Relaxed point defects in Ta2Nb5Co6 (R-3m)

Each is one defect in a periodic cell, named by the atoms that it adds and removes. Nearby atoms may have rearranged, and its site needn't be the most stable one. Unless it was free, the lattice is the bulk crystal's, which may come from another functional.

Cu in place of one Ta atom (Co24CuNb20Ta7, net moment 0.2 μB), relaxed in r2SCAN:
52
Lattice="4.8631 -8.4231 0 5.1052 8.5629 -0.0118 4.933 -2.7673 8.7991" pbc="T T T"
Nb 4.903 -5.599 0.293
Nb 2.465 -1.377 0.293
Nb 7.464 -1.306 0.293
Nb 5.019 2.898 0.56
Co 6.144 -7.684 2.039
Co 7.419 -5.584 2.083
Co 3.706 -3.476 2.057
Co 6.144 -3.44 2.071
Co 8.707 -3.435 2.078
Co 4.956 -1.382 2.071
Co 9.946 -1.307 2.057
Co 3.737 0.794 2.083
Co 6.242 0.834 2.078
Co 8.705 0.844 2.057
Co 7.483 2.893 2.076
Co 6.247 5.033 2.076
Ta 4.905 -5.589 3.052
Ta 2.476 -1.381 3.052
Ta 7.453 -1.312 3.05
Cu 5.02 2.898 3.235
Nb 9.97 0.141 4.344
Nb 7.539 4.353 4.34
Nb 7.346 -6.989 4.421
Nb 7.418 -4.141 4.351
Nb 4.933 -2.767 4.413
Nb 9.912 -2.68 4.418
Nb 4.986 0.071 4.351
Nb 7.498 1.501 4.418
Ta 7.45 -1.314 5.717
Ta 12.422 -1.247 5.705
Ta 9.994 2.958 5.705
Ta 9.876 -5.529 5.766
Co 8.636 -7.677 6.7
Co 7.395 -5.528 6.7
Co 6.207 -3.473 6.692
Co 8.647 -3.442 6.711
Co 11.188 -3.404 6.689
Co 4.959 -1.311 6.692
Co 9.943 -1.231 6.721
Co 6.206 0.786 6.711
Co 8.768 0.803 6.721
Co 11.187 0.843 6.736
Co 7.509 2.968 6.689
Co 8.759 5.057 6.697
Nb 9.872 -5.531 8.502
Nb 7.464 -1.306 8.475
Nb 12.412 -1.24 8.462
Nb 9.995 2.947 8.462
Nb 7.362 -6.98 8.791
Nb 4.932 -2.768 8.772
Nb 9.922 -2.701 8.777
Nb 7.485 1.52 8.777

Cu in place of one Nb atom (Co24CuNb19Ta8), relaxed in r2SCAN:
52
Lattice="4.8631 -8.4231 0 5.1052 8.5629 -0.0118 4.933 -2.7673 8.7991" pbc="T T T"
Nb 2.432 -4.212 0
Cu 0 0 0
Nb 4.984 0.07 -0.006
Nb 2.553 4.281 -0.006
Nb 4.903 -5.663 0.295
Nb 2.41 -1.346 0.295
Nb 7.532 -1.267 0.28
Nb 5.024 2.901 0.309
Co 6.104 -7.707 2.029
Co 9.949 -1.273 2.027
Co 8.736 0.83 2.027
Co 7.39 -5.591 2.075
Co 3.709 -3.474 2.06
Co 6.146 -3.435 2.077
Co 8.687 -3.403 2.053
Co 4.961 -1.383 2.077
Co 3.716 0.773 2.075
Co 6.26 0.801 2.053
Co 7.515 2.901 2.08
Co 6.27 5.058 2.08
Ta 4.903 -5.587 3.061
Ta 2.476 -1.384 3.061
Ta 7.461 -1.307 3.054
Ta 5.029 2.903 3.064
Nb 7.351 -6.987 4.415
Nb 7.411 -4.141 4.369
Nb 4.939 -2.764 4.423
Nb 9.919 -2.693 4.418
Nb 4.982 0.065 4.369
Nb 9.962 0.136 4.364
Nb 7.491 1.514 4.418
Nb 7.55 4.359 4.372
Ta 9.873 -5.531 5.724
Ta 7.44 -1.32 5.733
Ta 12.425 -1.244 5.726
Ta 9.998 2.96 5.726
Co 8.631 -7.685 6.707
Co 7.386 -5.528 6.707
Co 8.642 -3.429 6.734
Co 11.185 -3.4 6.713
Co 9.94 -1.244 6.711
Co 6.214 0.775 6.734
Co 8.756 0.808 6.711
Co 11.192 0.846 6.727
Co 7.511 2.963 6.713
Co 6.166 -3.457 6.76
Co 4.952 -1.355 6.76
Co 8.797 5.079 6.758
Nb 9.877 -5.528 8.478
Nb 7.369 -1.361 8.507
Nb 12.491 -1.282 8.493
Nb 9.998 3.035 8.493

Cu in place of one Co atom (Co23CuNb20Ta8, net moment 0.9 μB), relaxed in r2SCAN:
52
Lattice="4.8631 -8.4231 0 5.1052 8.5629 -0.0118 4.933 -2.7673 8.7991" pbc="T T T"
Nb 2.56 4.286 -0.002
Nb 4.916 -5.585 0.33
Nb 2.471 -1.381 0.327
Nb 7.461 -1.308 0.312
Nb 5.029 2.904 0.312
Co 6.149 -7.685 2.069
Co 7.393 -5.592 2.077
Co 3.714 -3.467 2.069
Co 6.149 -3.436 2.077
Co 8.698 -3.401 2.071
Co 4.97 -1.378 2.075
Co 9.954 -1.308 2.071
Co 3.723 0.782 2.075
Cu 6.261 0.806 2.052
Co 8.709 0.841 2.079
Co 7.515 2.91 2.079
Co 6.276 5.063 2.071
Ta 4.917 -5.585 3.082
Ta 2.477 -1.377 3.078
Ta 7.482 -1.341 3.076
Ta 5.011 2.938 3.076
Nb 7.368 -6.977 4.436
Nb 7.413 -4.143 4.362
Nb 4.937 -2.765 4.436
Nb 9.927 -2.692 4.431
Nb 4.972 0.063 4.38
Nb 9.975 0.144 4.359
Nb 7.544 4.355 4.359
Nb 7.504 1.525 4.458
Ta 9.881 -5.534 5.721
Ta 7.443 -1.311 5.721
Ta 12.425 -1.249 5.72
Ta 10.003 2.968 5.724
Co 8.64 -7.682 6.718
Co 7.396 -5.523 6.712
Co 6.21 -3.469 6.712
Co 8.639 -3.435 6.716
Co 11.195 -3.406 6.709
Co 4.962 -1.311 6.718
Co 9.943 -1.237 6.709
Co 6.212 0.779 6.738
Co 8.761 0.813 6.714
Co 11.197 0.849 6.727
Co 7.516 2.97 6.714
Co 8.766 5.061 6.727
Nb 9.878 -5.524 8.467
Nb 7.45 -1.318 8.467
Nb 12.448 -1.236 8.451
Nb 9.995 2.963 8.47
Nb 9.901 -2.707 8.749
Nb 7.371 -6.973 8.796
Nb 4.942 -2.765 8.796

Mg in place of one Ta atom (Co24MgNb20Ta7, net moment 0.4 μB), relaxed in r2SCAN:
52
Lattice="4.8631 -8.4231 0 5.1052 8.5629 -0.0118 4.933 -2.7673 8.7991" pbc="T T T"
Nb 4.91 -5.596 0.302
Nb 2.471 -1.373 0.302
Nb 7.469 -1.303 0.302
Nb 5.031 2.904 0.349
Co 6.14 -7.686 2.054
Co 7.386 -5.589 2.072
Co 3.715 -3.471 2.071
Co 6.149 -3.438 2.084
Co 8.692 -3.391 2.059
Co 4.96 -1.379 2.084
Co 9.953 -1.299 2.067
Co 3.716 0.768 2.072
Co 6.272 0.8 2.059
Co 8.714 0.846 2.067
Co 7.52 2.895 2.063
Co 6.267 5.064 2.063
Ta 4.909 -5.59 3.06
Ta 2.476 -1.377 3.06
Ta 7.462 -1.307 3.051
Mg 5.018 2.897 3.136
Nb 7.35 -6.987 4.43
Nb 7.411 -4.131 4.366
Nb 4.937 -2.765 4.428
Nb 9.917 -2.673 4.425
Nb 4.992 0.061 4.366
Nb 9.975 0.144 4.356
Nb 7.507 1.502 4.425
Nb 7.55 4.359 4.356
Ta 7.451 -1.314 5.721
Ta 12.43 -1.246 5.713
Ta 9.999 2.964 5.714
Ta 9.881 -5.526 5.848
Co 8.638 -7.681 6.707
Co 7.393 -5.525 6.707
Co 6.209 -3.468 6.706
Co 8.647 -3.431 6.721
Co 11.194 -3.396 6.702
Co 4.964 -1.312 6.706
Co 9.947 -1.237 6.713
Co 6.215 0.781 6.721
Co 8.765 0.809 6.713
Co 11.198 0.85 6.73
Co 7.52 2.969 6.702
Co 8.765 5.06 6.715
Nb 9.881 -5.526 8.528
Nb 7.455 -1.311 8.475
Nb 12.429 -1.239 8.467
Nb 10.005 2.96 8.467
Nb 7.374 -6.973 8.798
Nb 4.936 -2.765 8.785
Nb 9.923 -2.692 8.79
Nb 7.493 1.516 8.79

Mg in place of one Nb atom (Co24MgNb19Ta8, net moment 0.8 μB), relaxed in r2SCAN:
52
Lattice="4.8631 -8.4231 0 5.1052 8.5629 -0.0118 4.933 -2.7673 8.7991" pbc="T T T"
Nb 9.973 0.142 0.009
Nb 7.536 4.351 -0.003
Nb 4.907 -5.593 0.324
Nb 2.473 -1.377 0.324
Nb 7.468 -1.304 0.323
Mg 5.036 2.908 0.291
Co 6.143 -7.684 2.075
Co 7.394 -5.589 2.075
Co 3.708 -3.475 2.067
Co 6.15 -3.436 2.08
Co 8.691 -3.395 2.052
Co 4.962 -1.379 2.08
Co 9.948 -1.317 2.072
Co 3.72 0.775 2.075
Co 6.269 0.801 2.052
Co 8.697 0.85 2.072
Co 7.519 2.896 2.07
Co 6.268 5.064 2.07
Ta 4.91 -5.583 3.072
Ta 2.483 -1.38 3.072
Ta 7.46 -1.309 3.068
Ta 5.032 2.905 3.075
Nb 9.97 0.141 4.331
Nb 7.365 -6.978 4.448
Nb 7.427 -4.142 4.372
Nb 4.94 -2.763 4.431
Nb 9.922 -2.693 4.435
Nb 4.99 0.079 4.372
Nb 7.492 1.516 4.435
Nb 7.536 4.351 4.366
Ta 9.884 -5.524 5.741
Ta 7.444 -1.318 5.732
Ta 12.431 -1.253 5.718
Ta 9.994 2.969 5.718
Co 8.641 -7.681 6.724
Co 7.394 -5.522 6.724
Co 6.205 -3.471 6.724
Co 8.644 -3.425 6.739
Co 11.194 -3.395 6.713
Co 4.96 -1.314 6.723
Co 9.948 -1.233 6.693
Co 6.219 0.775 6.739
Co 8.769 0.809 6.693
Co 11.196 0.849 6.705
Co 7.52 2.968 6.713
Co 8.765 5.061 6.726
Nb 9.877 -5.528 8.467
Nb 7.446 -1.316 8.484
Nb 12.446 -1.251 8.452
Nb 10.003 2.981 8.452
Nb 12.352 -6.895 8.79
Nb 9.931 -2.702 8.79

Mg in place of one Co atom (Co23MgNb20Ta8, net moment 1.6 μB), relaxed in r2SCAN:
52
Lattice="4.8631 -8.4231 0 5.1052 8.5629 -0.0118 4.933 -2.7673 8.7991" pbc="T T T"
Nb 7.415 -4.142 0
Nb 4.907 -5.59 0.339
Nb 2.45 -1.393 0.324
Nb 7.45 -1.32 0.309
Nb 5.013 2.9 0.309
Mg 6.277 0.817 2.038
Co 6.151 -7.685 2.063
Co 7.386 -5.593 2.073
Co 3.714 -3.465 2.063
Co 6.144 -3.441 2.073
Co 8.694 -3.403 2.056
Co 4.961 -1.401 2.064
Co 9.956 -1.309 2.065
Co 3.699 0.786 2.064
Co 8.749 0.848 2.084
Co 7.541 2.941 2.084
Co 6.276 5.065 2.065
Ta 4.92 -5.582 3.087
Ta 2.493 -1.368 3.066
Ta 7.514 -1.409 3.099
Ta 4.968 3 3.099
Nb 7.358 -6.974 4.432
Nb 7.398 -4.152 4.369
Nb 4.934 -2.775 4.432
Nb 9.929 -2.69 4.432
Nb 4.948 0.049 4.426
Nb 9.973 0.142 4.353
Nb 7.541 4.354 4.353
Nb 7.509 1.528 4.511
Ta 9.876 -5.538 5.731
Ta 7.437 -1.313 5.731
Ta 12.419 -1.253 5.695
Ta 10.003 2.967 5.728
Co 8.63 -7.684 6.725
Co 7.388 -5.529 6.713
Co 6.2 -3.472 6.713
Co 8.627 -3.442 6.708
Co 11.192 -3.409 6.696
Co 4.955 -1.319 6.725
Co 9.938 -1.237 6.696
Co 6.201 0.772 6.749
Co 8.761 0.809 6.721
Co 11.192 0.846 6.72
Co 7.512 2.971 6.721
Co 8.76 5.058 6.72
Nb 12.451 -1.234 8.374
Nb 9.87 -5.536 8.463
Nb 7.435 -1.319 8.463
Nb 9.987 2.958 8.466
Nb 9.86 -2.73 8.698
Nb 7.363 -6.978 8.796
Nb 4.933 -2.769 8.796

Li in place of one Ta atom (Co24LiNb20Ta7, net moment 0.3 μB), relaxed in r2SCAN:
52
Lattice="4.8631 -8.4231 0 5.1052 8.5629 -0.0118 4.933 -2.7673 8.7991" pbc="T T T"
Nb 4.909 -5.594 0.295
Nb 2.473 -1.375 0.295
Nb 7.466 -1.305 0.291
Nb 5.026 2.902 0.505
Co 6.143 -7.684 2.048
Co 7.409 -5.587 2.083
Co 3.715 -3.471 2.058
Co 6.148 -3.437 2.071
Co 8.704 -3.415 2.076
Co 4.96 -1.38 2.071
Co 9.953 -1.303 2.065
Co 3.729 0.787 2.083
Co 6.257 0.822 2.076
Co 8.711 0.848 2.065
Co 7.499 2.897 2.078
Co 6.258 5.045 2.078
Ta 7.461 -1.308 3.049
Ta 4.909 -5.588 3.056
Ta 2.478 -1.378 3.056
Li 5.017 2.897 3.176
Nb 7.557 4.363 4.348
Nb 7.342 -6.992 4.423
Nb 7.41 -4.131 4.356
Nb 4.94 -2.763 4.421
Nb 9.917 -2.666 4.421
Nb 4.99 0.06 4.356
Nb 9.973 0.143 4.357
Nb 7.513 1.499 4.42
Ta 7.455 -1.312 5.723
Ta 12.428 -1.244 5.714
Ta 10 2.962 5.714
Ta 9.881 -5.526 5.769
Co 8.64 -7.673 6.698
Co 7.401 -5.527 6.698
Co 6.21 -3.469 6.702
Co 8.652 -3.438 6.709
Co 11.192 -3.4 6.69
Co 4.964 -1.31 6.702
Co 9.947 -1.23 6.731
Co 6.212 0.789 6.709
Co 8.771 0.807 6.731
Co 11.194 0.847 6.748
Co 7.514 2.97 6.69
Co 8.765 5.06 6.707
Nb 9.88 -5.527 8.481
Nb 7.462 -1.307 8.48
Nb 12.421 -1.237 8.472
Nb 10.002 2.952 8.472
Nb 7.372 -6.975 8.798
Nb 4.935 -2.766 8.782
Nb 9.925 -2.696 8.788
Nb 7.491 1.52 8.788

Li in place of one Nb atom (Co24LiNb19Ta8, net moment 0.5 μB), relaxed in r2SCAN:
52
Lattice="4.8631 -8.4231 0 5.1052 8.5629 -0.0118 4.933 -2.7673 8.7991" pbc="T T T"
Nb 4.99 0.104 -0.005
Nb 9.965 0.138 0.005
Nb 2.585 4.27 -0.005
Nb 7.507 4.334 0.001
Nb 4.901 -5.591 0.322
Nb 2.472 -1.384 0.322
Nb 7.459 -1.309 0.319
Li 5.032 2.905 0.27
Co 6.135 -7.689 2.073
Co 7.382 -5.597 2.079
Co 3.704 -3.477 2.057
Co 6.149 -3.438 2.066
Co 8.686 -3.391 2.057
Co 4.96 -1.379 2.066
Co 9.942 -1.317 2.072
Co 3.707 0.768 2.079
Co 6.269 0.794 2.057
Co 8.694 0.845 2.072
Co 7.522 2.894 2.073
Co 6.267 5.067 2.073
Ta 5.03 2.904 2.992
Ta 4.905 -5.585 3.073
Ta 2.479 -1.383 3.073
Ta 7.453 -1.312 3.069
Nb 9.964 0.137 4.335
Nb 7.361 -6.981 4.444
Nb 7.425 -4.146 4.369
Nb 4.937 -2.765 4.425
Nb 9.919 -2.702 4.43
Nb 4.985 0.081 4.369
Nb 7.483 1.518 4.43
Nb 7.532 4.349 4.367
Ta 9.882 -5.526 5.712
Ta 7.439 -1.32 5.736
Ta 12.427 -1.258 5.723
Ta 9.987 2.968 5.723
Co 8.634 -7.681 6.726
Co 7.391 -5.529 6.726
Co 6.202 -3.477 6.721
Co 8.644 -3.429 6.744
Co 11.185 -3.399 6.717
Co 4.953 -1.314 6.721
Co 9.944 -1.225 6.703
Co 6.215 0.778 6.744
Co 8.774 0.801 6.703
Co 11.183 0.841 6.712
Co 7.512 2.962 6.717
Co 8.758 5.056 6.726
Nb 9.876 -5.529 8.454
Nb 7.452 -1.313 8.493
Nb 12.416 -1.24 8.465
Nb 9.997 2.949 8.465

Li in place of one Co atom (Co23LiNb20Ta8, net moment 1.1 μB), relaxed in r2SCAN:
52
Lattice="4.8631 -8.4231 0 5.1052 8.5629 -0.0118 4.933 -2.7673 8.7991" pbc="T T T"
Nb 7.415 -4.142 -0.003
Nb 4.912 -5.587 0.332
Nb 2.472 -1.38 0.329
Nb 7.458 -1.317 0.306
Nb 5.019 2.906 0.306
Li 6.271 0.813 2.028
Co 6.146 -7.687 2.065
Co 7.389 -5.596 2.072
Co 3.711 -3.469 2.065
Co 6.143 -3.438 2.072
Co 8.691 -3.405 2.078
Co 4.966 -1.383 2.075
Co 9.945 -1.31 2.07
Co 3.717 0.78 2.075
Co 8.697 0.838 2.076
Co 7.506 2.901 2.076
Co 6.27 5.056 2.07
Ta 4.915 -5.585 3.08
Ta 2.472 -1.38 3.073
Ta 7.476 -1.356 3.073
Ta 4.995 2.941 3.073
Nb 7.359 -6.978 4.433
Nb 7.407 -4.146 4.364
Nb 4.931 -2.772 4.433
Nb 9.921 -2.695 4.435
Nb 4.958 0.055 4.378
Nb 9.971 0.141 4.356
Nb 7.539 4.353 4.356
Nb 7.499 1.522 4.464
Ta 9.878 -5.54 5.716
Ta 7.436 -1.31 5.716
Ta 12.415 -1.255 5.713
Ta 10.001 2.966 5.721
Co 8.634 -7.684 6.716
Co 7.392 -5.526 6.712
Co 6.205 -3.47 6.712
Co 8.641 -3.434 6.734
Co 11.189 -3.408 6.71
Co 4.957 -1.315 6.716
Co 9.938 -1.241 6.71
Co 6.203 0.774 6.741
Co 8.755 0.809 6.711
Co 11.193 0.848 6.722
Co 7.51 2.966 6.711
Co 8.762 5.058 6.722
Nb 12.451 -1.234 8.425
Nb 9.875 -5.523 8.462
Nb 7.449 -1.321 8.462
Nb 9.992 2.961 8.467
Nb 7.368 -6.974 8.798
Nb 4.939 -2.767 8.798
Nb 9.908 -2.703 8.773

Zr in place of one Ta atom (Co24Nb20Ta7Zr), relaxed in r2SCAN:
52
Lattice="4.8631 -8.4231 0 5.1052 8.5629 -0.0118 4.933 -2.7673 8.7991" pbc="T T T"
Nb 2.439 -4.207 0.006
Nb 4.982 0.073 -0.002
Nb 9.966 0.138 -0.007
Nb 2.554 4.278 -0.002
Nb 5.031 2.904 0.236
Nb 4.906 -5.592 0.319
Nb 2.473 -1.378 0.319
Nb 7.454 -1.312 0.311
Co 8.673 -3.365 2.045
Co 6.285 0.77 2.045
Co 6.131 -7.691 2.072
Co 7.35 -5.6 2.069
Co 3.714 -3.471 2.072
Co 6.146 -3.436 2.084
Co 4.96 -1.383 2.084
Co 9.943 -1.307 2.078
Co 3.689 0.742 2.069
Co 8.703 0.841 2.078
Co 7.552 2.895 2.061
Co 6.284 5.093 2.061
Zr 5.024 2.901 3.03
Ta 4.906 -5.592 3.071
Ta 2.473 -1.378 3.071
Ta 7.46 -1.308 3.064
Nb 7.355 -6.984 4.436
Nb 7.398 -4.134 4.375
Nb 4.936 -2.765 4.433
Nb 9.919 -2.684 4.429
Nb 4.982 0.051 4.375
Nb 9.966 0.138 4.361
Nb 7.498 1.509 4.429
Nb 7.551 4.36 4.366
Ta 7.442 -1.319 5.727
Ta 12.429 -1.25 5.721
Ta 9.996 2.966 5.721
Ta 9.874 -5.53 5.77
Co 8.633 -7.684 6.713
Co 7.388 -5.528 6.713
Co 6.201 -3.471 6.723
Co 8.64 -3.433 6.726
Co 11.187 -3.401 6.706
Co 4.958 -1.317 6.723
Co 9.942 -1.249 6.706
Co 6.21 0.776 6.726
Co 8.753 0.811 6.706
Co 11.196 0.849 6.722
Co 7.511 2.966 6.706
Co 8.762 5.058 6.73
Nb 9.878 -5.528 8.479
Nb 7.439 -1.32 8.476
Nb 12.429 -1.246 8.47
Nb 9.998 2.964 8.47

Zr in place of one Nb atom (Co24Nb19Ta8Zr), relaxed in r2SCAN:
52
Lattice="4.8631 -8.4231 0 5.1052 8.5629 -0.0118 4.933 -2.7673 8.7991" pbc="T T T"
Nb 2.449 -4.201 0.003
Nb 7.39 -4.124 -0.006
Nb 4.987 0.039 -0.006
Nb 9.968 0.14 -0.006
Nb 4.902 -5.596 0.321
Nb 2.468 -1.38 0.321
Nb 7.462 -1.307 0.321
Zr 5.026 2.901 0.328
Co 6.142 -7.685 2.07
Co 7.388 -5.593 2.075
Co 3.709 -3.474 2.072
Co 6.144 -3.436 2.087
Co 8.687 -3.4 2.059
Co 4.96 -1.384 2.087
Co 9.943 -1.315 2.076
Co 3.713 0.771 2.075
Co 6.262 0.8 2.059
Co 8.696 0.845 2.076
Co 7.518 2.901 2.072
Co 6.271 5.06 2.072
Ta 4.907 -5.591 3.07
Ta 2.475 -1.378 3.07
Ta 7.458 -1.309 3.069
Ta 5.027 2.902 3.107
Nb 9.969 0.14 4.349
Nb 7.367 -6.977 4.429
Nb 7.412 -4.141 4.367
Nb 4.933 -2.767 4.431
Nb 9.917 -2.697 4.423
Nb 4.982 0.067 4.367
Nb 7.486 1.513 4.423
Nb 7.537 4.351 4.36
Ta 9.873 -5.53 5.724
Ta 7.441 -1.319 5.728
Ta 12.426 -1.247 5.718
Ta 9.996 2.962 5.718
Co 8.635 -7.685 6.714
Co 7.388 -5.525 6.714
Co 6.201 -3.472 6.713
Co 8.637 -3.431 6.727
Co 11.189 -3.4 6.705
Co 4.957 -1.316 6.713
Co 9.942 -1.254 6.688
Co 6.211 0.773 6.727
Co 8.748 0.814 6.688
Co 11.204 0.853 6.699
Co 7.513 2.966 6.705
Co 8.762 5.059 6.718
Nb 9.876 -5.529 8.467
Nb 7.419 -1.332 8.474
Nb 12.46 -1.265 8.458
Nb 9.998 3 8.458

Zr in place of one Co atom (Co23Nb20Ta8Zr, net moment 0.4 μB), relaxed in r2SCAN:
52
Lattice="4.8631 -8.4231 0 5.1052 8.5629 -0.0118 4.933 -2.7673 8.7991" pbc="T T T"
Nb 7.545 4.343 0.017
Nb 4.941 -5.606 0.336
Nb 2.504 -1.413 0.308
Nb 7.492 -1.322 0.316
Nb 5.077 2.914 0.311
Co 8.697 -3.386 2.049
Co 6.308 0.832 2.038
Co 6.263 5.07 2.036
Co 6.029 -7.682 2.1
Co 7.316 -5.478 2.117
Co 3.705 -3.476 2.079
Co 6.143 -3.422 2.074
Co 4.965 -1.416 2.052
Co 9.928 -1.31 2.051
Zr 3.664 0.815 2.05
Co 8.686 0.834 2.061
Co 7.518 2.912 2.076
Ta 7.442 -1.302 3.047
Ta 4.876 -5.592 3.077
Ta 2.37 -1.522 3.111
Ta 5.127 3.06 3.097
Nb 7.429 -4.136 4.368
Nb 4.927 -2.769 4.428
Nb 9.916 -2.684 4.417
Nb 9.955 0.127 4.361
Nb 7.5 1.532 4.417
Nb 7.555 4.343 4.366
Nb 5.019 0.055 4.496
Nb 7.325 -6.964 4.575
Ta 9.889 -5.517 5.744
Ta 7.441 -1.311 5.672
Ta 12.416 -1.257 5.745
Ta 9.992 2.976 5.729
Co 8.641 -7.681 6.748
Co 7.395 -5.512 6.74
Co 6.208 -3.466 6.703
Co 8.641 -3.428 6.7
Co 11.21 -3.414 6.692
Co 4.957 -1.318 6.738
Co 9.932 -1.227 6.691
Co 6.217 0.788 6.749
Co 8.757 0.817 6.705
Co 11.187 0.849 6.742
Co 7.526 2.964 6.716
Co 8.775 5.061 6.723
Nb 7.483 -1.332 8.315
Nb 9.883 -5.568 8.475
Nb 12.476 -1.239 8.467
Nb 10.006 2.966 8.481
Nb 10.018 -2.75 8.668
Nb 4.97 -2.784 8.796
Nb 7.515 1.507 8.791

Sc in place of one Ta atom (Co24Nb20ScTa7, net moment 0.1 μB), relaxed in r2SCAN:
52
Lattice="4.8631 -8.4231 0 5.1052 8.5629 -0.0118 4.933 -2.7673 8.7991" pbc="T T T"
Nb 2.448 -4.202 0.007
Nb 4.986 0.081 0.002
Nb 9.968 0.139 -0.008
Nb 2.563 4.278 0.002
Nb 5.038 2.908 0.238
Nb 4.912 -5.591 0.318
Nb 2.477 -1.374 0.318
Nb 7.458 -1.309 0.313
Co 6.132 -7.69 2.071
Co 7.36 -5.599 2.073
Co 3.722 -3.467 2.072
Co 6.151 -3.434 2.085
Co 8.68 -3.368 2.053
Co 4.965 -1.379 2.085
Co 9.95 -1.305 2.079
Co 3.695 0.751 2.072
Co 6.286 0.779 2.053
Co 8.708 0.846 2.079
Co 7.547 2.901 2.066
Co 6.285 5.085 2.066
Sc 5.021 2.899 3.043
Ta 4.91 -5.59 3.07
Ta 2.477 -1.376 3.07
Ta 7.466 -1.305 3.062
Nb 7.357 -6.983 4.431
Nb 7.405 -4.131 4.374
Nb 4.942 -2.762 4.437
Nb 9.922 -2.682 4.425
Nb 4.988 0.056 4.374
Nb 9.971 0.141 4.365
Nb 7.501 1.51 4.426
Nb 7.555 4.362 4.365
Ta 7.448 -1.315 5.726
Ta 12.434 -1.247 5.722
Ta 10 2.968 5.722
Ta 9.879 -5.527 5.797
Co 8.637 -7.681 6.712
Co 7.393 -5.526 6.712
Co 6.207 -3.468 6.722
Co 8.646 -3.43 6.726
Co 11.191 -3.398 6.707
Co 4.963 -1.314 6.723
Co 9.947 -1.246 6.707
Co 6.216 0.78 6.726
Co 8.758 0.814 6.707
Co 11.202 0.852 6.724
Co 7.516 2.968 6.707
Co 8.765 5.06 6.73
Nb 9.885 -5.524 8.483
Nb 7.444 -1.317 8.477
Nb 12.433 -1.24 8.474
Nb 10.006 2.964 8.474

Sc in place of one Nb atom (Co24Nb19ScTa8, net moment 0.3 μB), relaxed in r2SCAN:
52
Lattice="4.8631 -8.4231 0 5.1052 8.5629 -0.0118 4.933 -2.7673 8.7991" pbc="T T T"
Nb 2.439 -4.207 0.008
Nb 9.967 0.139 0
Nb 4.9 -5.597 0.321
Nb 2.466 -1.382 0.321
Nb 7.464 -1.306 0.322
Sc 5.026 2.902 0.325
Co 6.142 -7.685 2.072
Co 7.39 -5.593 2.071
Co 3.707 -3.475 2.072
Co 6.146 -3.437 2.084
Co 8.688 -3.401 2.052
Co 4.96 -1.382 2.084
Co 9.943 -1.317 2.074
Co 3.714 0.773 2.071
Co 6.262 0.801 2.052
Co 8.694 0.846 2.074
Co 7.517 2.899 2.068
Co 6.269 5.06 2.068
Ta 4.907 -5.59 3.07
Ta 2.475 -1.378 3.07
Ta 7.457 -1.31 3.069
Ta 5.028 2.903 3.099
Nb 9.967 0.139 4.342
Nb 7.365 -6.978 4.435
Nb 7.415 -4.142 4.369
Nb 4.933 -2.767 4.426
Nb 9.917 -2.696 4.426
Nb 4.984 0.07 4.369
Nb 7.487 1.513 4.426
Nb 7.535 4.35 4.363
Ta 9.877 -5.528 5.729
Ta 7.441 -1.319 5.73
Ta 12.425 -1.249 5.718
Ta 9.994 2.962 5.718
Co 8.635 -7.684 6.717
Co 7.389 -5.526 6.717
Co 6.202 -3.472 6.715
Co 8.639 -3.429 6.729
Co 11.189 -3.397 6.707
Co 4.957 -1.316 6.715
Co 9.942 -1.249 6.69
Co 6.213 0.773 6.729
Co 8.753 0.811 6.69
Co 11.2 0.851 6.703
Co 7.516 2.966 6.707
Co 8.762 5.059 6.718
Nb 9.876 -5.529 8.467
Nb 7.424 -1.329 8.48
Nb 12.456 -1.263 8.453
Nb 9.998 2.995 8.453
Nb 12.33 -6.893 8.792
Nb 9.922 -2.721 8.792

Sc in place of one Co atom (Co23Nb20ScTa8, net moment 0.5 μB), relaxed in r2SCAN:
52
Lattice="4.8631 -8.4231 0 5.1052 8.5629 -0.0118 4.933 -2.7673 8.7991" pbc="T T T"
Nb 2.576 4.271 -0.005
Nb 7.547 4.342 0.012
Nb 4.933 -5.602 0.34
Nb 2.503 -1.406 0.315
Nb 7.492 -1.322 0.32
Nb 5.066 2.904 0.304
Sc 3.646 0.829 2.039
Co 6.295 0.831 2.044
Co 6.266 5.065 2.048
Co 6.035 -7.683 2.096
Co 7.315 -5.482 2.108
Co 3.706 -3.477 2.077
Co 6.142 -3.417 2.075
Co 8.696 -3.392 2.053
Co 4.965 -1.406 2.059
Co 9.93 -1.315 2.051
Co 8.678 0.844 2.058
Co 7.52 2.905 2.077
Ta 7.447 -1.3 3.05
Ta 4.893 -5.589 3.084
Ta 2.397 -1.492 3.113
Ta 5.114 3.031 3.097
Nb 7.43 -4.136 4.366
Nb 4.931 -2.775 4.43
Nb 9.924 -2.688 4.42
Nb 9.959 0.13 4.358
Nb 7.502 1.531 4.421
Nb 7.553 4.344 4.367
Nb 5.015 0.054 4.466
Nb 7.335 -6.966 4.561
Ta 9.883 -5.524 5.74
Ta 7.443 -1.312 5.672
Ta 12.425 -1.254 5.741
Ta 9.993 2.974 5.733
Co 8.643 -7.684 6.747
Co 7.395 -5.513 6.738
Co 6.21 -3.468 6.702
Co 8.644 -3.43 6.707
Co 11.208 -3.41 6.702
Co 4.96 -1.318 6.731
Co 9.938 -1.232 6.697
Co 6.216 0.786 6.742
Co 8.759 0.814 6.703
Co 11.189 0.849 6.74
Co 7.524 2.964 6.716
Co 8.776 5.06 6.728
Nb 7.468 -1.326 8.307
Nb 9.886 -5.559 8.47
Nb 12.47 -1.244 8.46
Nb 10.01 2.963 8.48
Nb 10.003 -2.744 8.701
Nb 4.969 -2.777 8.798
